Relaxed crystal structures

LaRhIn2 (Cmcm), relaxed in PBEsol:
{"group": "Cmcm", "cell": {"a": 4.515, "b": 10.088, "c": 7.893}, "sites": [["La", "4c", 0, 0.0629, 0.25], ["Rh", "4c", 0, 0.7975, 0.25], ["In", "8f", 0, 0.3515, 0.0496]]}

LaMg2Cu (Cmcm), relaxed in r2SCAN:
{"group": "Cmcm", "cell": {"a": 4.527, "b": 10.192, "c": 8.122}, "sites": [["La", "4c", 0, 0.0524, 0.25], ["Cu", "4c", 0, 0.7667, 0.25], ["Mg", "8f", 0, 0.3454, 0.0551]]}

La2ZnAl3 (R-3m), relaxed in r2SCAN:
{"group": "R-3m", "cell": {"a": 5.73, "c": 13.888}, "sites": [["La", "6c", 0, 0, 0.3771], ["Zn", "3a", 0, 0, 0], ["Al", "9d", 0.5, 0, 0.5]]}

La2CdAl3 (R-3m), relaxed in r2SCAN:
{"group": "R-3m", "cell": {"a": 5.845, "c": 14.125}, "sites": [["La", "6c", 0, 0, 0.3809], ["Cd", "3a", 0, 0, 0], ["Al", "9d", 0.5, 0, 0.5]]}

LaMg2Ag (R-3m), relaxed in r2SCAN:
{"group": "R-3m", "cell": {"a": 5.994, "c": 28.632}, "sites": [["La", "3a", 0, 0, 0], ["La", "6c", 0, 0, 0.1482], ["Ag", "3b", 0, 0, 0.5], ["Ag", "6c", 0, 0, 0.3341], ["Mg", "18h", 0.4993, 0.5007, 0.0795]]}

La3Cd2Al7 (R-3m), relaxed in r2SCAN:
{"group": "R-3m", "cell": {"a": 5.767, "c": 27.423}, "sites": [["La", "3a", 0, 0, 0], ["La", "6c", 0, 0, 0.1411], ["Al", "3b", 0, 0, 0.5], ["Cd", "6c", 0, 0, 0.3356], ["Al", "18h", 0.5036, 0.4964, 0.0846]]}

La2AgAl2Si (C2/m), relaxed in r2SCAN:
{"group": "C2/m", "cell": {"a": 10.108, "b": 5.635, "c": 5.785, "beta": 127.93}, "sites": [["La", "4i", 0.3776, 0, 0.1386], ["Ag", "2a", 0, 0, 0], ["Si", "2c", 0, 0, 0.5], ["Al", "4f", 0.25, 0.25, 0.5]]}

La2CdAl3 (P63/mmc), relaxed in r2SCAN:
{"group": "P6_3/mmc", "cell": {"a": 5.895, "c": 9.237}, "sites": [["La", "4f", "1/3", "2/3", 0.0816], ["Cd", "2a", 0, 0, 0], ["Al", "6h", 0.8252, 0.6504, 0.25]]}

La2CdAl3 (R-3m), relaxed in PBEsol:
{"group": "R-3m", "cell": {"a": 5.782, "c": 13.985}, "sites": [["La", "6c", 0, 0, 0.3806], ["Cd", "3a", 0, 0, 0], ["Al", "9d", 0.5, 0, 0.5]]}

LaMnSi2 (Cmcm), relaxed in PBEsol:
{"group": "Cmcm", "cell": {"a": 4.106, "b": 17.518, "c": 3.993}, "sites": [["La", "4c", 0, 0.1034, 0.25], ["Mn", "4c", 0, 0.7506, 0.25], ["Si", "4c", 0, 0.4634, 0.25], ["Si", "4c", 0, 0.3194, 0.25]]}

La2CdAl3 (P6/mmm), relaxed in r2SCAN:
{"group": "P6/mmm", "cell": {"a": 9.407, "c": 3.979}, "sites": [["La", "1a", 0, 0, 0], ["La", "3f", 0.5, 0, 0], ["Cd", "2d", "1/3", "2/3", 0.5], ["Al", "6m", 0.1643, 0.3286, 0.5]]}

La2CdAl3 (Pmma), relaxed in r2SCAN:
{"group": "Pmma", "cell": {"a": 5.771, "b": 5.86, "c": 8.256}, "sites": [["La", "2e", 0.25, 0, 0.6137], ["La", "2f", 0.25, 0.5, 0.8709], ["Cd", "2a", 0, 0, 0], ["Al", "2d", 0, 0.5, 0.5], ["Al", "4k", 0.25, 0.2538, 0.2556]]}

La2CdAl3 (Pmm2), relaxed in r2SCAN:
{"group": "Pmm2", "cell": {"a": 4.747, "b": 7.779, "c": 8.085}, "sites": [["La", "1a", 0, 0, 0.53], ["La", "1b", 0, 0.5, 0.4644], ["La", "1c", 0.5, 0, 0.9542], ["La", "1d", 0.5, 0.5, 0.0198], ["Cd", "2g", 0, 0.204, 0.1587], ["Al", "2g", 0, 0.3016, 0.8257], ["Al", "2h", 0.5, 0.2986, 0.6559], ["Al", "2h", 0.5, 0.1988, 0.3333]]}

La2CdAl3 (Pmm2), relaxed in PBEsol:
{"group": "Pmm2", "cell": {"a": 4.727, "b": 7.578, "c": 8.037}, "sites": [["La", "1a", 0, 0, 0.53], ["La", "1b", 0, 0.5, 0.4693], ["La", "1c", 0.5, 0, 0.9584], ["La", "1d", 0.5, 0.5, 0.0171], ["Cd", "2g", 0, 0.2074, 0.1605], ["Al", "2g", 0, 0.2973, 0.8276], ["Al", "2h", 0.5, 0.293, 0.6583], ["Al", "2h", 0.5, 0.1967, 0.3343]]}
